Relaxed structures: P2/c ScTaO4(010) on P2/c MgWO4(010)

1 cell of ScTaO4(010) on 1 of MgWO4(010), with [100] along [100]; the film is strained by −2.5% and −4.4% in the plane and +3.9% along its normal. The learned potential PET-MAD placed the film on the substrate, for up to three pairs of terminations. DFT then relaxed up to 6 Å on each side of the interface, with the rest of the substrate held and the rest of the film rigid, and the same atoms of each slab alone.

The interface (8 Mg, 64 O, 8 Sc, 8 Ta and 8 W atoms), relaxed in r2SCAN+rVV10:
96
Lattice="4.658 0 0 0.0375 4.9075 0 0 0 60.48" pbc="T T F"
O 3.467 2.796 7.808
O 1.235 4.578 7.804
Mg 4.661 1.234 8.353
W 2.349 3.686 8.866
O 3.353 0.274 9.386
O 1.312 2.193 9.388
O 3.372 2.739 10.57
O 1.337 4.63 10.566
W 2.339 1.23 11.037
Mg 0.028 3.682 11.829
O 3.526 0.475 12.14
O 1.146 1.978 12.138
O 3.554 2.936 13.499
O 1.161 4.426 13.499
Mg 0.009 1.227 13.776
W 2.357 3.681 14.608
O 3.345 0.318 15.035
O 1.331 2.136 15.035
O 3.364 2.771 16.246
O 1.35 4.59 16.246
W 2.338 1.227 16.673
Mg 0.028 3.681 17.505
O 3.535 0.482 17.782
O 1.142 1.972 17.782
O 3.554 2.936 19.15
O 1.161 4.426 19.15
Mg 0.009 1.227 19.427
W 2.357 3.681 20.259
O 3.345 0.318 20.686
O 1.331 2.136 20.686
O 3.364 2.771 21.897
O 1.35 4.59 21.897
W 2.338 1.227 22.324
Mg 0.028 3.681 23.156
O 3.535 0.482 23.433
O 1.142 1.972 23.433
O 3.55 2.939 24.813
O 1.167 4.423 24.813
Mg 0.011 1.227 25.091
W 2.357 3.68 25.924
O 3.347 0.315 26.351
O 1.335 2.137 26.352
O 3.37 2.763 27.562
O 1.354 4.595 27.563
W 2.346 1.225 27.988
Mg 0.035 3.678 28.87
O 3.532 0.476 29.105
O 1.157 1.972 29.104
O 3.575 2.909 30.482
O 1.153 4.447 30.482
Sc 0.017 1.225 30.872
Ta 2.365 3.678 31.682
O 3.387 0.349 32.143
O 1.306 2.1 32.144
O 3.405 2.799 33.346
O 1.326 4.557 33.346
Ta 2.347 1.224 33.798
Sc 0.037 3.678 34.656
O 3.555 0.462 35.014
O 1.139 1.987 35.015
O 3.572 2.92 36.36
O 1.16 4.436 36.359
Sc 0.018 1.224 36.712
Ta 2.366 3.678 37.587
O 3.387 0.348 38.034
O 1.308 2.099 38.034
O 3.406 2.802 39.23
O 1.327 4.552 39.231
Ta 2.347 1.224 39.677
Sc 0.037 3.678 40.553
O 3.553 0.466 40.905
O 1.141 1.982 40.905
O 3.572 2.92 42.258
O 1.16 4.436 42.257
Sc 0.018 1.224 42.61
Ta 2.366 3.678 43.486
O 3.387 0.348 43.933
O 1.308 2.099 43.933
O 3.406 2.802 45.129
O 1.327 4.552 45.129
Ta 2.347 1.224 45.575
Sc 0.037 3.678 46.451
O 3.553 0.466 46.803
O 1.141 1.982 46.804
O 3.572 2.911 48.132
O 1.158 4.445 48.131
Sc 0.017 1.223 48.521
Ta 2.365 3.678 49.338
O 3.388 0.324 49.827
O 1.297 2.128 49.829
O 3.42 2.759 50.984
O 1.299 4.601 50.98
Ta 2.339 1.226 51.538
Sc 0.032 3.681 52.138
O 3.446 0.287 52.701
O 1.235 2.165 52.703

The slab of P2/c MgWO4(010) alone (8 Mg, 32 O and 8 W atoms), relaxed in r2SCAN+rVV10:
48
Lattice="4.658 0 0 0.0375 4.9075 0 0 0 34.56" pbc="T T F"
O 3.467 2.796 6.623
O 1.235 4.578 6.619
Mg 4.661 1.234 7.168
W 2.349 3.686 7.681
O 3.353 0.274 8.201
O 1.312 2.193 8.203
O 3.372 2.739 9.385
O 1.337 4.63 9.381
W 2.339 1.23 9.852
Mg 0.028 3.682 10.644
O 3.526 0.475 10.955
O 1.146 1.978 10.953
O 3.554 2.936 12.314
O 1.161 4.426 12.314
Mg 0.009 1.227 12.591
W 2.357 3.681 13.423
O 3.345 0.318 13.85
O 1.331 2.136 13.85
O 3.364 2.771 15.061
O 1.35 4.59 15.061
W 2.338 1.227 15.488
Mg 0.028 3.681 16.32
O 3.535 0.482 16.597
O 1.142 1.972 16.597
O 3.554 2.936 17.965
O 1.161 4.426 17.965
Mg 0.009 1.227 18.242
W 2.357 3.681 19.074
O 3.345 0.318 19.501
O 1.331 2.136 19.501
O 3.364 2.771 20.712
O 1.35 4.59 20.712
W 2.338 1.227 21.139
Mg 0.028 3.681 21.971
O 3.535 0.482 22.248
O 1.142 1.972 22.248
O 3.547 2.933 23.62
O 1.169 4.428 23.619
Mg 0.01 1.227 23.92
W 2.358 3.681 24.724
O 3.352 0.292 25.182
O 1.326 2.163 25.183
O 3.382 2.727 26.366
O 1.334 4.635 26.367
W 2.34 1.227 26.876
Mg 0.029 3.68 27.416
O 3.457 0.347 27.944
O 1.223 2.107 27.944

The strained slab of P2/c ScTaO4(010) alone (32 O, 8 Sc and 8 Ta atoms), relaxed in r2SCAN+rVV10:
48
Lattice="4.658 0 0 0.0375 4.9075 0 0 0 35.84" pbc="T T F"
O 3.478 2.747 6.801
O 1.262 4.61 6.801
Sc 0.023 1.225 7.342
Ta 2.37 3.679 7.964
O 3.419 0.309 8.51
O 1.285 2.141 8.511
O 3.413 2.782 9.675
O 1.327 4.576 9.675
Ta 2.352 1.225 10.155
Sc 0.042 3.678 10.982
O 3.559 0.458 11.363
O 1.146 1.992 11.363
O 3.578 2.92 12.698
O 1.166 4.437 12.697
Sc 0.023 1.224 13.05
Ta 2.371 3.678 13.926
O 3.393 0.349 14.373
O 1.313 2.099 14.373
O 3.411 2.803 15.569
O 1.333 4.552 15.569
Ta 2.352 1.224 16.015
Sc 0.042 3.678 16.891
O 3.558 0.466 17.244
O 1.147 1.983 17.244
O 3.578 2.92 18.596
O 1.166 4.437 18.596
Sc 0.023 1.224 18.949
Ta 2.371 3.678 19.824
O 3.393 0.349 20.271
O 1.313 2.099 20.271
O 3.411 2.803 21.467
O 1.333 4.552 21.468
Ta 2.352 1.224 21.914
Sc 0.042 3.678 22.79
O 3.558 0.466 23.142
O 1.147 1.983 23.142
O 3.577 2.911 24.471
O 1.163 4.445 24.469
Sc 0.023 1.223 24.859
Ta 2.37 3.678 25.677
O 3.393 0.325 26.165
O 1.303 2.129 26.167
O 3.426 2.76 27.323
O 1.305 4.602 27.319
Ta 2.345 1.226 27.876
Sc 0.037 3.681 28.477
O 3.452 0.288 29.039
O 1.24 2.165 29.042
